CsBe4As3 (P4/mmm)

This crystal was built from CsMg4As3 (P4/mmm; itself a constructed crystal) by replacing Mg by Be.

We optimised the atoms and lattice with plane-wave r2SCAN in VASP, keeping the symmetry. We then ran the hybrid HSE06 (VASP) on the result.

Computing times, on virtual CPUs of a shared AMD EPYC server
Method | k-points | One run
r2SCAN (VASP) | 6×6×3 | 63 s on 1 CPU
TPSS (VASP) | 6×6×3 | 2.3 min on 1 CPU
SCAN+rVV10 (VASP) | 6×6×3 | 2.4 min on 1 CPU
M08-HX (VASP) | 4×4×2 | 5.5 min on 2 CPUs
HSE06 (VASP) | 4×4×2 | 3.8 min on 2 CPUs
One run is the wall time to compute the 8-atom cell from scratch, at fixed geometry with those k-points, plus any analysis of its bands, orbitals and charges, which differs between methods.

For the thermal conductivity, force constants were fitted to randomly displaced supercells, with k-meshes of their own, for the phonons' Boltzmann equation with three-phonon, four-phonon and isotope scattering. The crystal is perfect, ordered and at its 0 K volume, and conduction and scattering by electrons are left out. With r2SCAN or PBEsol, half of about 90 measured crystals came within a fifth and nine in ten within a factor of 2, not counting the softest and most anharmonic, for which no value is given. Where no program gave Born charges under r2SCAN, PBEsol's were used, which in eleven tests changed a value by up to 4%. A learned potential lacks long-range dipole forces, and is typically 10 to 25% from DFT.

data_CsBe4As3
_symmetry_space_group_name_H-M 'P4/mmm'
_symmetry_Int_Tables_number 123
_cell_length_a 3.812
_cell_length_b 3.812
_cell_length_c 10.408
_cell_angle_alpha 90
_cell_angle_beta 90
_cell_angle_gamma 90
loop_
_atom_site_label
_atom_site_fract_x
_atom_site_fract_y
_atom_site_fract_z
Be1 0 0.5 0.3592
As1 0 0 0.5
As2 0.5 0.5 0.2429
Cs1 0 0 0

Method | Band gap (eV) | Formation energy (eV/atom) | Volume per atom (Å³) | Mean lattice thermal conductivity at 300 K (W/(m K))
r2SCAN | 0.93 | −0.354 | 18.91 | 5.33
HSE06 | 1.16 | n/a | n/a | n/a

In r2SCAN the gap is indirect; the valence edge is mainly As p; the conduction edge is mainly Be p and As s. M08-HX typically makes a semiconductor's gap 2.1 eV too wide. The hybrid M08-HX in the program VASP disagrees on the band gap, giving 3.14 eV. PBEsol in the program VASP disagrees on the band gap, giving 0.41 eV.

At 0 K, r2SCAN finds no imaginary vibration at the zone centre.